Relaxed surfaces of AgFeMo2O8 (P2/c)

Miller indices refer to the conventional cell with roughly a = 10.1 Å, b = 5.9 Å, c = 5.0 Å, beta = 90.4°. A slab's termination, or an adsorbate's site, needn't be the most stable one. Unless it was free, the lattice is the bulk crystal's, which may come from another functional.

A (010) slab (8 Ag, 8 Fe, 16 Mo and 64 O atoms), relaxed in r2SCAN+U:
96
Lattice="9.8497 0 0 4.9491 10.0112 0 0 0 25.1058" pbc="T T F"
O 1.989 2.386 6.605
O 6.914 2.386 6.605
O 5.399 7.617 6.609
O 10.324 7.618 6.609
O 4.591 3.842 7.462
O 9.516 3.842 7.462
O 7.721 6.154 7.459
O 12.645 6.154 7.459
Mo 5.984 2.812 7.946
Mo 10.909 2.812 7.946
Mo 6.333 7.189 7.946
Mo 11.258 7.189 7.946
Ag 8.636 10.007 8.43
Ag 13.561 10.007 8.43
O 5.401 1.319 8.689
O 10.325 1.32 8.689
Fe 3.697 5.001 8.702
Fe 8.621 5.001 8.702
O 6.924 8.68 8.687
O 11.849 8.68 8.688
O 2.078 3.895 9.07
O 7.003 3.895 9.07
O 5.317 6.101 9.07
O 10.242 6.101 9.07
O 3.003 1.516 10.359
O 7.928 1.516 10.359
O 4.526 3.876 10.359
O 9.451 3.876 10.359
O 7.8 6.135 10.358
O 12.725 6.135 10.358
O 4.405 8.49 10.357
O 9.33 8.491 10.357
Fe 6.166 5.002 10.725
Fe 11.091 5.002 10.725
Ag 6.178 10.009 10.707
Ag 11.103 10.009 10.707
Mo 3.684 2.635 11.466
Mo 8.609 2.635 11.466
Mo 3.725 7.369 11.464
Mo 8.65 7.37 11.464
O 2.157 3.76 11.887
O 7.082 3.76 11.887
O 5.253 6.25 11.885
O 10.178 6.25 11.885
O 5.159 1.695 12.028
O 10.084 1.695 12.028
O 7.177 8.316 12.026
O 12.102 8.316 12.027
O 2.697 1.695 13.079
O 7.622 1.695 13.079
O 4.715 8.316 13.078
O 9.639 8.316 13.078
O 4.621 3.762 13.221
O 9.546 3.761 13.221
O 7.717 6.251 13.219
O 12.642 6.252 13.219
Mo 6.149 2.642 13.642
Mo 11.074 2.642 13.642
Mo 6.19 7.376 13.639
Mo 11.115 7.377 13.64
Ag 3.696 0.002 14.399
Ag 8.621 0.002 14.399
Fe 3.708 5.009 14.381
Fe 8.632 5.009 14.381
O 5.469 1.521 14.749
O 10.394 1.521 14.749
O 2.074 3.876 14.748
O 6.998 3.876 14.748
O 5.347 6.135 14.747
O 10.272 6.135 14.747
O 6.871 8.495 14.747
O 11.795 8.496 14.747
O 4.557 3.91 16.036
O 9.482 3.91 16.036
O 7.796 6.116 16.036
O 12.721 6.116 16.036
O 2.95 1.332 16.418
O 7.875 1.332 16.418
Fe 6.177 5.01 16.404
Fe 11.102 5.01 16.404
O 4.473 8.692 16.416
O 9.398 8.692 16.416
Ag 1.238 0.005 16.676
Ag 6.163 0.005 16.676
Mo 3.541 2.822 17.16
Mo 8.465 2.822 17.16
Mo 3.89 7.199 17.16
Mo 8.815 7.199 17.16
O 2.154 3.857 17.647
O 7.078 3.857 17.647
O 5.283 6.17 17.643
O 10.208 6.17 17.643
O 4.475 2.394 18.497
O 9.4 2.394 18.497
O 7.885 7.625 18.501
O 12.81 7.625 18.501

A (210) slab (12 Ag, 12 Fe, 24 Mo and 96 O atoms), relaxed in r2SCAN+U:
144
Lattice="9.8497 0 0 4.9491 15.2922 0 0 0 25.4325" pbc="T T F"
O 6.949 7.249 6.577
O 11.874 7.249 6.577
O 6.179 13.689 6.66
O 11.104 13.689 6.66
O 5.727 4.545 7.183
O 10.652 4.544 7.183
O 1.611 1.128 7.284
O 6.536 1.128 7.284
Ag 2.97 9.048 7.588
Ag 7.896 9.048 7.588
Mo 5.998 6.314 7.697
Mo 10.923 6.313 7.697
Fe 1.336 2.908 7.91
Fe 6.261 2.909 7.91
O 4.516 7.233 7.926
O 9.441 7.232 7.926
Mo 6.073 14.795 7.919
Mo 10.998 14.795 7.919
O 9.291 14.951 8.392
O 14.216 14.951 8.392
O 3.045 3.419 8.475
O 7.97 3.419 8.475
O 8.013 11.178 8.472
O 12.938 11.178 8.472
O 6.84 6.311 9.235
O 11.765 6.31 9.235
O 6.92 14.102 9.417
O 11.845 14.102 9.417
O 5.328 2.478 9.493
O 10.252 2.478 9.493
O 5.189 10.269 9.902
O 10.114 10.269 9.902
Mo 3.75 3.497 10.134
Mo 8.675 3.497 10.134
Ag 3.772 7.465 10.116
Ag 8.697 7.465 10.116
Mo 3.691 11.236 10.076
Mo 8.616 11.236 10.076
O 4.42 5.08 10.223
O 9.345 5.08 10.223
Fe 8.562 14.884 10.219
Fe 13.487 14.884 10.219
O 2.78 1.333 10.343
O 7.704 1.333 10.343
O 4.463 12.926 10.352
O 9.388 12.926 10.351
O 7.684 9.502 10.604
O 12.609 9.502 10.605
O 0.404 0.117 11.139
O 5.328 0.117 11.139
O 2.259 3.622 11.181
O 7.184 3.622 11.181
O 7.053 11.741 11.21
O 11.978 11.741 11.21
Mo 1.25 1.748 11.426
Mo 6.175 1.748 11.426
Fe 6.11 13.383 11.419
Fe 11.035 13.383 11.419
Ag 6.255 5.771 11.53
Ag 11.18 5.771 11.53
O 5.544 8.171 11.539
O 10.469 8.171 11.538
Mo 6.192 9.751 11.704
Mo 11.117 9.751 11.704
O 4.699 2.8 11.819
O 9.624 2.8 11.819
O 7.803 14.31 12.068
O 12.728 14.31 12.068
O 4.663 10.723 12.292
O 9.588 10.723 12.292
O 3.069 7.099 12.425
O 7.994 7.099 12.425
O 1.904 1.64 13.007
O 6.829 1.64 13.007
O 5.259 13.308 13.141
O 10.184 13.308 13.141
O 7.044 9.721 13.364
O 11.969 9.721 13.364
O 5.199 5.939 13.613
O 10.124 5.939 13.613
Mo 8.655 14.28 13.729
Mo 13.58 14.281 13.729
O 4.354 0.568 13.894
O 9.279 0.568 13.894
Ag 3.643 2.968 13.902
Ag 8.568 2.968 13.902
Mo 3.723 6.991 14.006
Mo 8.648 6.991 14.006
Fe 3.812 10.648 14.014
Fe 8.737 10.648 14.014
O 7.795 12.29 14.223
O 12.719 12.29 14.223
O 2.714 5.117 14.251
O 7.639 5.117 14.251
O 4.57 8.622 14.294
O 9.495 8.622 14.294
O 7.163 14.529 14.828
O 12.088 14.529 14.828
O 7.119 7.406 15.089
O 12.044 7.406 15.089
O 5.459 11.105 15.081
O 10.384 11.105 15.081
O 5.478 3.659 15.21
O 10.403 3.659 15.21
Fe 6.285 9.147 15.214
Fe 11.21 9.147 15.214
Ag 1.202 1.274 15.317
Ag 6.127 1.274 15.317
Mo 6.148 5.241 15.298
Mo 11.073 5.241 15.298
Mo 6.231 12.795 15.356
Mo 11.156 12.795 15.356
O 4.733 13.762 15.531
O 9.658 13.762 15.531
O 4.571 6.26 15.94
O 9.495 6.261 15.94
O 7.928 9.929 16.016
O 12.852 9.929 16.015
O 3.058 2.428 16.198
O 7.983 2.428 16.198
O 1.928 5.32 16.957
O 6.853 5.32 16.957
O 5.556 9.08 17.04
O 10.481 9.08 17.04
O 6.834 12.853 16.961
O 11.759 12.853 16.961
O 5.382 1.506 17.506
O 10.307 1.507 17.506
Fe 3.637 5.83 17.523
Fe 8.562 5.831 17.523
Mo 3.849 9.236 17.513
Mo 8.774 9.236 17.513
Mo 3.9 2.425 17.735
Mo 8.825 2.426 17.736
Ag 6.952 14.983 17.845
Ag 11.877 14.983 17.845
O 3.362 7.611 18.148
O 8.287 7.611 18.148
O 4.171 4.194 18.249
O 9.096 4.195 18.249
O 3.744 10.342 18.772
O 8.668 10.342 18.772
O 2.949 1.49 18.856
O 7.874 1.49 18.856

A (110) slab (12 Ag, 12 Fe, 24 Mo and 96 O atoms), relaxed in r2SCAN+U with the first 84 atoms held:
144
Lattice="9.8497 0 0 4.9491 11.5599 0 0 0 31.8654" pbc="T T F"
Ag 6.18 10.975 11.941
Ag 11.105 10.975 11.941
O 7.185 8.879 12.12
O 12.11 8.879 12.12
O 2.826 6.504 12.155
O 7.751 6.504 12.155
O 3.024 0.956 12.296
O 7.949 0.956 12.296
O 2.029 3.746 12.276
O 6.954 3.746 12.276
Fe 3.706 4.837 12.56
Fe 8.631 4.837 12.56
Mo 6.198 7.261 13.043
Mo 11.123 7.261 13.043
O 4.722 8.363 13.015
O 9.647 8.363 13.015
O 5.382 5.629 13.363
O 10.307 5.629 13.363
O 4.492 3.041 13.497
O 9.417 3.041 13.497
O 0.227 0.308 13.845
O 5.152 0.308 13.845
Mo 3.676 1.409 13.817
Mo 8.601 1.409 13.817
Fe 6.168 3.833 14.3
Fe 11.093 3.833 14.3
O 2.92 4.924 14.584
O 7.845 4.924 14.584
O 6.85 7.714 14.564
O 11.775 7.714 14.564
O 2.123 2.166 14.705
O 7.048 2.166 14.705
O 7.638 11.35 14.74
O 12.563 11.35 14.74
Ag 8.643 9.255 14.919
Ag 13.568 9.255 14.919
Mo 1.213 0.317 15.708
Mo 6.138 0.317 15.708
O 4.387 7.007 15.789
O 9.312 7.007 15.789
O 4.585 1.465 15.92
O 9.51 1.465 15.92
O 5.289 4.316 15.946
O 10.213 4.316 15.946
O 5.511 10.333 16.076
O 10.436 10.333 16.076
Mo 3.736 5.463 16.157
Mo 8.661 5.463 16.157
Ag 6.18 8.085 16.946
Ag 11.105 8.085 16.946
O 7.185 5.99 17.125
O 12.11 5.99 17.125
O 2.826 3.614 17.161
O 7.751 3.614 17.161
O 2.029 0.856 17.281
O 6.954 0.856 17.281
O 7.973 9.626 17.301
O 12.898 9.626 17.301
Fe 3.706 1.947 17.566
Fe 8.631 1.947 17.566
Mo 6.198 4.371 18.049
Mo 11.123 4.371 18.049
O 4.722 5.473 18.021
O 9.647 5.473 18.021
O 5.382 2.739 18.368
O 10.307 2.739 18.368
O 4.492 0.151 18.502
O 9.417 0.151 18.502
Mo 8.625 10.079 18.822
Mo 13.55 10.079 18.822
O 5.176 8.978 18.85
O 10.101 8.978 18.85
Fe 1.243 0.943 19.305
Fe 6.168 0.943 19.305
O 2.92 2.034 19.59
O 7.845 2.034 19.59
O 6.85 4.825 19.57
O 11.775 4.825 19.57
O 7.638 8.461 19.746
O 12.563 8.461 19.746
O 7.072 10.836 19.71
O 11.997 10.836 19.71
Ag 3.718 6.365 19.925
Ag 8.643 6.365 19.925
O 3.184 3.896 7.269
O 8.109 3.897 7.269
O 4.76 5.776 8.537
O 9.685 5.777 8.537
Mo 3.851 4.196 8.777
Mo 8.776 4.196 8.777
O 5.272 3.06 8.88
O 10.197 3.06 8.88
Fe 6.199 6.427 9.566
Fe 11.124 6.427 9.566
O 2.28 4.902 9.749
O 7.205 4.902 9.749
O 7.675 7.738 9.663
O 12.6 7.738 9.663
O 2.813 2.545 9.768
O 7.738 2.545 9.768
Ag 3.681 0.477 10.049
Ag 8.606 0.477 10.049
O 4.299 9.886 10.567
O 9.224 9.886 10.567
Mo 6.222 3.1 10.681
Mo 11.147 3.1 10.681
O 4.704 4.306 10.964
O 9.628 4.306 10.964
O 5.236 7.211 10.964
O 10.161 7.211 10.964
O 5.58 1.556 11.113
O 10.505 1.556 11.113
Mo 3.676 8.331 11.08
Mo 8.601 8.331 11.08
O 4.294 4.224 20.753
O 9.219 4.224 20.753
Mo 6.222 9.009 20.785
Mo 11.147 9.009 20.785
O 5.17 1.475 20.901
O 10.095 1.475 20.901
O 4.662 10.13 20.901
O 9.587 10.13 20.901
Mo 3.652 2.68 21.185
Mo 8.576 2.68 21.184
O 5.599 7.454 21.298
O 10.524 7.454 21.298
Ag 6.193 5.303 21.816
Ag 11.118 5.303 21.816
O 2.669 0.878 22.117
O 7.594 0.878 22.117
O 2.136 3.235 22.098
O 7.061 3.235 22.098
O 7.148 9.602 22.202
O 12.073 9.603 22.202
Fe 8.624 10.913 22.299
Fe 13.549 10.913 22.299
O 4.602 2.721 22.985
O 9.526 2.721 22.985
Mo 1.098 1.584 23.089
Mo 6.023 1.584 23.088
O 0.189 0.004 23.329
O 5.113 0.004 23.328
O 1.765 1.884 24.596
O 6.69 1.884 24.596
